Relaxed structures: I41/a ZrGeO4(001) on I-43d Sc4C3(100)

2 cells of ZrGeO4(001) on 1 of Sc4C3(100), with [1-10] along [001]; the film is strained by +4.5% and +4.5% in the plane and −3.5% along its normal. The learned potential PET-MAD placed the film on the substrate, for up to three pairs of terminations. DFT then relaxed up to 6 Å on each side of the interface, with the rest of the substrate held and the rest of the film rigid, and the same atoms of each slab alone.

The interface (39 C, 14 Ge, 56 O, 52 Sc and 14 Zr atoms), relaxed in r2SCAN+rVV10:
175
Lattice="7.1939 0 0 0 7.1939 0 0 0 56" pbc="T T F"
Sc 4.596 5.799 7.481
Sc 6.258 2.552 7.95
C 6.369 4.834 8.024
C 5.186 0.572 8.36
Sc 0.075 6.89 8.627
Sc 3.024 0.51 8.977
C 0.979 1.895 8.983
C 2.951 5.465 9.151
Sc 3.402 3.326 9.585
Sc 0.572 4.153 9.615
C 5.487 3.534 10.358
Sc 5.117 5.691 10.495
Sc 5.674 1.403 10.66
C 0.059 6.432 10.861
C 3.502 1.034 11.034
Sc 1.334 1.522 11.272
Sc 2.224 5.861 11.344
C 1.806 3.689 11.742
Sc 3.946 3.263 12.412
Sc 6.796 3.943 12.395
C 4.542 5.431 12.729
C 6.366 1.784 12.809
Sc 3.958 0.361 13.114
Sc 6.833 6.833 13.114
C 1.798 0 13.652
Sc 1.437 2.16 14.191
Sc 2.16 5.034 14.191
C 3.597 2.698 14.552
C 0 4.496 14.552
Sc 5.757 2.16 14.913
Sc 5.034 5.034 14.913
C 5.395 0 15.451
Sc 3.236 0.361 15.989
Sc 0.361 6.833 15.989
C 0.899 1.798 16.35
C 2.698 5.395 16.35
Sc 3.236 3.236 16.711
Sc 0.361 3.958 16.711
C 5.395 3.597 17.249
Sc 5.757 1.437 17.788
Sc 5.034 5.757 17.788
C 3.597 0.899 18.149
C 0 6.295 18.149
Sc 1.437 1.437 18.51
Sc 2.16 5.757 18.51
C 1.798 3.597 19.048
Sc 3.958 3.236 19.586
Sc 6.833 3.958 19.586
C 6.295 1.798 19.947
C 4.496 5.395 19.947
Sc 3.958 0.361 20.308
Sc 6.833 6.833 20.308
C 1.798 0 20.846
Sc 1.437 2.16 21.384
Sc 2.16 5.034 21.384
C 3.597 2.698 21.746
C 0 4.496 21.746
Sc 5.757 2.16 22.107
Sc 5.034 5.034 22.107
C 5.395 0 22.645
Sc 3.236 0.361 23.183
Sc 0.361 6.833 23.183
C 0.899 1.798 23.544
C 2.698 5.395 23.544
Sc 3.236 3.236 23.905
Sc 0.361 3.958 23.905
C 5.395 3.597 24.443
Sc 5.757 1.437 24.981
Sc 5.034 5.757 24.981
C 3.607 0.872 25.342
C 0.002 6.278 25.3
Sc 1.469 1.427 25.675
Sc 2.165 5.748 25.683
C 1.779 3.596 26.221
Sc 3.959 3.201 26.788
Sc 6.796 3.953 26.753
C 6.257 1.771 27.217
C 4.525 5.375 27.169
Sc 6.851 6.775 27.394
Sc 3.946 0.343 27.557
C 1.792 7.182 28.009
Sc 1.267 2.206 28.436
Sc 2.179 5.018 28.513
C 3.548 2.652 28.848
C 0.043 4.774 28.758
Sc 5.122 4.829 29.305
Sc 5.704 1.979 29.568
C 4.995 7.003 30.146
Sc 0.227 6.693 30.188
Sc 2.893 0.972 30.312
C 0.649 1.649 30.471
O 5.531 3.385 31.163
O 2.235 6.388 31.293
O 2.969 2.289 31.846
O 6.871 5.931 31.956
Zr 4.905 6.385 32.306
Zr 0.949 2.561 32.364
Ge 4.535 2.824 32.496
Ge 1.291 6.283 32.795
O 5.039 1.162 33.128
O 4.183 4.404 33.248
O 1.449 4.589 33.296
O 0.65 0.706 33.373
O 6.553 3.011 34.007
O 2.888 6.634 33.968
O 2.422 2.467 34.258
O 5.959 6.115 34.269
Ge 2.718 0.908 35.02
Zr 6.351 0.902 34.995
Zr 2.76 4.423 34.985
Ge 6.334 4.507 34.979
O 4.305 1.222 35.799
O 4.807 4.08 35.837
O 0.697 4.854 35.818
O 1.198 0.504 35.884
O 6.625 2.305 36.694
O 2.508 3.092 36.696
O 3.028 5.902 36.694
O 6.105 6.689 36.696
Ge 0.969 2.697 37.544
Zr 4.568 2.697 37.545
Zr 0.971 6.294 37.545
Ge 4.566 6.294 37.544
O 4.167 0.637 38.393
O 1.361 1.159 38.393
O 0.571 4.234 38.393
O 4.958 4.756 38.393
O 5.969 2.435 39.242
O 3.158 2.957 39.241
O 2.372 6.032 39.242
O 6.754 6.554 39.241
Zr 2.768 0.899 40.091
Ge 6.365 0.898 40.093
Ge 2.768 4.495 40.093
Zr 6.365 4.496 40.091
O 4.827 0.505 40.941
O 0.709 1.293 40.939
O 1.23 4.102 40.941
O 4.306 4.89 40.939
O 3.028 2.305 41.789
O 6.105 3.092 41.791
O 6.625 5.902 41.789
O 2.508 6.689 41.791
Zr 0.971 2.697 42.639
Ge 4.566 2.697 42.639
Ge 0.969 6.294 42.639
Zr 4.568 6.294 42.639
O 0.571 0.637 43.487
O 4.958 1.159 43.488
O 4.167 4.234 43.487
O 1.361 4.756 43.488
O 2.375 2.461 44.368
O 6.753 2.934 44.368
O 5.972 6.058 44.368
O 3.156 6.531 44.368
Ge 2.766 0.898 45.188
Zr 6.364 0.898 45.206
Zr 2.767 4.495 45.206
Ge 6.363 4.495 45.188
O 1.193 0.516 45.969
O 4.339 1.284 45.967
O 4.79 4.113 45.969
O 0.742 4.881 45.967
O 6.575 2.402 47.004
O 2.556 2.996 47.005
O 2.978 5.999 47.004
O 6.154 6.593 47.005
Zr 4.565 2.697 47.647
Zr 0.968 6.294 47.647
Ge 0.968 2.697 47.886
Ge 4.565 6.294 47.886
O 4.417 0.761 48.556
O 1.117 1.038 48.556
O 0.82 4.358 48.556
O 4.714 4.635 48.556

The strained slab of I41/a ZrGeO4(001) alone (14 Ge, 56 O and 14 Zr atoms), relaxed in r2SCAN+rVV10:
84
Lattice="7.1939 0 0 0 7.1939 0 0 0 30.24" pbc="T T F"
O 2.925 2.513 6.658
O 6.247 2.811 6.657
O 6.522 6.11 6.658
O 2.651 6.408 6.657
Ge 4.586 2.662 7.326
Ge 0.989 6.259 7.326
Zr 0.989 2.662 7.556
Zr 4.586 6.259 7.556
O 0.693 0.65 8.205
O 4.882 1.077 8.206
O 4.29 4.247 8.206
O 1.285 4.674 8.205
O 2.403 2.438 9.243
O 6.769 2.887 9.243
O 6 6.034 9.244
O 3.173 6.484 9.243
Ge 2.788 0.864 10.024
Zr 6.385 0.863 10.005
Zr 2.788 4.46 10.004
Ge 6.385 4.46 10.024
O 1.228 0.474 10.842
O 4.348 1.253 10.842
O 4.825 4.071 10.842
O 0.751 4.85 10.842
O 6.645 2.269 11.723
O 2.527 3.056 11.725
O 3.048 5.866 11.723
O 6.125 6.653 11.725
Ge 0.989 2.662 12.574
Zr 4.588 2.661 12.574
Zr 0.991 6.258 12.574
Ge 4.586 6.259 12.574
O 4.187 0.602 13.422
O 1.381 1.123 13.422
O 0.59 4.199 13.422
O 4.978 4.72 13.422
O 5.989 2.4 14.271
O 3.177 2.922 14.27
O 2.392 5.997 14.271
O 6.774 6.519 14.27
Zr 2.788 0.863 15.121
Ge 6.385 0.862 15.122
Ge 2.788 4.459 15.122
Zr 6.385 4.46 15.121
O 4.846 0.47 15.97
O 0.729 1.257 15.968
O 1.25 4.066 15.97
O 4.326 4.854 15.968
O 3.048 2.269 16.818
O 6.125 3.056 16.82
O 6.645 5.866 16.818
O 2.527 6.653 16.82
Zr 0.991 2.661 17.669
Ge 4.586 2.662 17.668
Ge 0.989 6.259 17.668
Zr 4.588 6.258 17.669
O 0.59 0.602 18.516
O 4.978 1.123 18.517
O 4.187 4.199 18.516
O 1.381 4.72 18.517
O 2.395 2.425 19.397
O 6.773 2.899 19.397
O 5.992 6.022 19.397
O 3.176 6.495 19.397
Ge 2.786 0.863 20.217
Zr 6.384 0.863 20.235
Zr 2.787 4.46 20.235
Ge 6.383 4.46 20.217
O 1.213 0.481 20.998
O 4.359 1.248 20.997
O 4.81 4.077 20.998
O 0.762 4.845 20.997
O 6.594 2.366 22.033
O 2.576 2.961 22.035
O 2.997 5.963 22.033
O 6.173 6.558 22.035
Zr 4.584 2.661 22.677
Zr 0.988 6.258 22.677
Ge 0.988 2.662 22.916
Ge 4.585 6.259 22.916
O 4.437 0.725 23.586
O 1.137 1.002 23.585
O 0.84 4.322 23.586
O 4.734 4.599 23.585
